Relaxed surfaces of Sr6Sn2NF (Fm-3m)

Miller indices refer to the conventional cell with roughly a = 10.4 Å. A slab's termination, or an adsorbate's site, needn't be the most stable one. Unless it was free, the lattice is the bulk crystal's, which may come from another functional.

A (111) slab (6 F, 6 N, 12 Sn and 36 Sr atoms), relaxed in r2SCAN:
60
Lattice="7.3796 0 0 0 12.7819 0 0 0 33.4763" pbc="T T F"
F 0 4.259 8.102
Sr 0 2.151 9.197
Sr 1.823 5.318 9.197
Sr 5.557 5.318 9.197
Sn 3.69 2.069 9.382
Sr 3.69 8.489 9.351
Sn 0 8.58 9.371
Sr 1.816 11.733 9.367
Sr 5.564 11.733 9.367
N 3.69 6.409 10.607
N 0 12.766 10.644
Sr 3.69 4.318 12.095
Sr 1.773 1.071 12.165
Sr 5.607 1.071 12.165
Sn 0 4.267 12.236
Sr 1.89 7.386 12.16
Sr 5.49 7.386 12.16
Sn 3.69 10.645 12.22
Sr 0 10.724 12.22
F 3.69 2.131 13.748
F 0 8.521 13.752
Sn 0 0 15.228
Sn 3.69 6.394 15.224
Sr 1.79 3.246 15.273
Sr 5.589 3.246 15.273
Sr 0 6.326 15.298
Sr 1.908 9.603 15.293
Sr 5.472 9.603 15.293
Sr 3.69 12.708 15.264
N 0 4.261 16.738
N 3.69 10.652 16.738
Sr 0 2.195 18.178
Sr 1.79 5.276 18.203
Sr 5.589 5.276 18.203
Sn 0 8.522 18.248
Sr 3.69 8.595 18.212
Sr 1.908 11.7 18.183
Sr 5.472 11.7 18.183
Sn 3.69 2.127 18.253
F 0 0.001 19.724
F 3.69 6.391 19.728
Sn 0 4.254 21.24
Sr 1.89 1.135 21.317
Sr 5.49 1.135 21.317
Sr 1.773 7.45 21.311
Sr 5.607 7.45 21.311
Sr 0 10.58 21.256
Sn 3.69 10.658 21.256
Sr 3.69 4.203 21.382
N 0 8.537 22.832
N 3.69 2.113 22.869
Sr 3.69 0.032 24.125
Sn 3.69 6.453 24.094
Sr 1.816 9.57 24.11
Sr 5.564 9.57 24.11
Sn 0 12.723 24.106
Sr 1.823 3.203 24.279
Sr 5.557 3.203 24.279
Sr 0 6.371 24.279
F 0 4.263 25.374

A (111) slab (3 F, 3 N, 6 Sn and 18 Sr atoms), relaxed in r2SCAN with the first 15 atoms held:
30
Lattice="7.3796 0 0 -3.6898 6.3909 0 0 0 31.9699" pbc="T T F"
Sr 1.784 1.03 12.17
Sr 5.595 1.03 12.17
Sn 0 4.261 12.219
Sr 3.69 4.331 12.17
F 3.69 2.13 13.725
Sn 0 0 15.232
Sr -1.784 3.231 15.281
Sr 1.784 3.231 15.281
Sr 0 6.321 15.281
N 0 4.261 16.738
Sn 3.69 2.13 18.244
Sr 0 2.2 18.195
Sr -1.784 5.291 18.195
Sr 1.784 5.291 18.195
F 0 0 19.751
F 0 4.261 8.156
Sr 0 2.149 9.256
Sr -1.829 5.316 9.256
Sr 1.829 5.316 9.256
Sn 3.69 2.13 9.446
N 0 0 10.667
Sr 1.902 1.098 21.295
Sr 5.477 1.098 21.295
Sr 3.69 4.194 21.295
Sn 0 4.261 21.319
N 3.69 2.13 22.864
Sn 0 0 24.128
Sr 3.69 0.032 24.189
Sr 1.872 3.18 24.189
Sr 5.507 3.18 24.189

A (110) slab (3 F, 3 N, 6 Sn and 18 Sr atoms), relaxed in r2SCAN:
30
Lattice="7.3796 0 0 0 10.4363 0 0 0 26.348" pbc="T T F"
Sr 1.943 0 7.905
Sr 5.437 0 7.905
N 0 0 9.342
Sr 0 2.682 9.536
Sr 0 7.754 9.536
Sn 3.69 2.432 9.6
Sn 3.69 8.005 9.6
F 0 5.218 9.798
Sr 1.761 0 11.322
Sr 5.618 0 11.322
Sr 1.957 5.218 11.319
Sr 5.422 5.218 11.319
F 3.69 0 13.174
Sn 0 2.594 13.174
Sr 3.69 2.704 13.174
N 3.69 5.218 13.174
Sr 3.69 7.733 13.174
Sn 0 7.843 13.174
Sr 1.761 0 15.026
Sr 5.618 0 15.026
Sr 1.957 5.218 15.029
Sr 5.422 5.218 15.029
F 0 5.218 16.55
Sn 3.69 2.432 16.748
Sn 3.69 8.005 16.748
Sr 0 2.682 16.812
Sr 0 7.754 16.812
N 0 0 17.006
Sr 1.943 0 18.443
Sr 5.437 0 18.443

A (331) slab (5 F, 5 N, 10 Sn and 30 Sr atoms), relaxed in r2SCAN with the first 19 atoms held:
50
Lattice="7.3796 0 0 3.6898 16.0835 0 0 0 28.4503" pbc="T T F"
Sn 7.38 3.386 12.429
Sr 3.69 3.47 12.41
Sr 5.595 11.442 12.489
Sr 9.164 11.442 12.489
F 3.69 0.846 13.028
Sr 1.906 6.335 13.567
Sr 5.474 6.335 13.567
Sr 7.38 14.307 13.646
Sn 3.69 14.39 13.627
N 7.38 11.851 14.225
Sn 3.69 9.311 14.824
Sr 7.38 9.395 14.804
Sr 1.784 1.284 14.883
Sr 5.595 1.284 14.883
F 7.38 6.772 15.422
Sr 7.38 4.149 16.041
Sn 3.69 4.232 16.021
Sr 5.595 12.26 15.962
Sr 9.164 12.26 15.962
Sr 5.639 15.691 7.914
Sr 9.12 15.691 7.914
F 7.38 4.906 8.659
Sr 7.38 2.56 8.852
Sn 3.69 2.415 8.989
N 3.69 15.99 9.303
Sr 1.818 5.539 10.086
Sr 5.561 5.539 10.086
Sr 3.69 13.45 10.095
Sn 7.38 13.741 10.112
F 3.69 11.086 10.959
Sr 1.756 0.4 11.238
Sr 5.624 0.4 11.238
Sr 3.69 8.533 11.333
Sn 7.38 8.334 11.462
N 3.69 5.974 11.776
N 7.38 1.653 16.72
Sr 3.69 15.139 17.143
Sn 7.38 15.421 17.057
Sr 1.921 7.265 17.187
Sr 5.459 7.265 17.187
F 3.69 12.614 17.508
Sr 1.822 2.079 18.292
Sr 5.557 2.079 18.292
Sn 7.38 9.934 18.371
Sr 3.69 10.264 18.385
N 3.69 7.647 19.126
Sn 7.38 5.119 19.491
Sr 3.69 5.173 19.484
Sr 5.62 7.995 20.577
Sr 9.139 7.995 20.577

A (221) slab (6 F, 6 N, 12 Sn and 36 Sr atoms), relaxed in r2SCAN with the first 24 atoms held:
60
Lattice="7.3796 0 0 0 22.1388 0 0 0 27.5185" pbc="T T F"
Sn 0 3.69 12.048
Sr 3.69 3.771 12.02
Sn 3.69 14.759 12.048
Sr 0 14.678 12.077
F 3.69 1.23 12.918
Sr 1.906 6.744 12.861
Sr 5.474 6.744 12.861
N 0 12.299 12.918
Sr 1.906 17.854 12.975
Sr 5.474 17.854 12.975
Sn 3.69 9.839 13.788
Sr 0 9.92 13.759
Sr 3.69 20.828 13.816
Sn 0 20.909 13.788
Sr 1.784 12.894 14.6
Sr 5.595 12.894 14.6
Sr 1.784 1.865 14.715
Sr 5.595 1.865 14.715
F 0 7.38 14.658
N 3.69 18.449 14.658
Sn 3.69 4.92 15.527
Sn 0 15.989 15.527
Sr 3.69 16.07 15.499
Sr 0 4.839 15.556
Sr 1.943 21.555 7.952
Sr 5.436 21.555 7.952
F 0 4.766 8.131
Sr 0 2.449 8.524
Sn 3.69 2.337 8.729
N 0 22.024 9.314
Sr 1.815 5.528 9.491
Sr 5.564 5.528 9.491
F 3.69 10.925 9.876
Sr 3.69 8.604 10.356
Sr 0 19.565 10.354
Sn 3.69 19.902 10.398
Sn 0 8.516 10.534
N 3.69 6.133 11.129
Sr 1.756 0.599 11.162
Sr 5.624 0.599 11.162
Sr 1.865 11.642 11.225
Sr 5.515 11.642 11.225
F 0 17.372 11.491
F 3.69 13.393 16.111
Sr 1.862 19.041 16.253
Sr 5.518 19.041 16.253
Sr 1.926 8.08 16.363
Sr 5.454 8.08 16.363
N 0 2.423 16.51
Sr 0 0.038 17.169
Sn 3.69 0.056 17.158
Sr 3.69 11.215 17.248
Sn 0 10.818 17.267
Sr 1.819 3.077 18.044
Sr 5.561 3.077 18.044
N 3.69 8.644 18.257
Sn 0 6.147 18.882
Sr 3.69 6.25 18.89
Sr 1.764 9.155 19.667
Sr 5.616 9.155 19.667
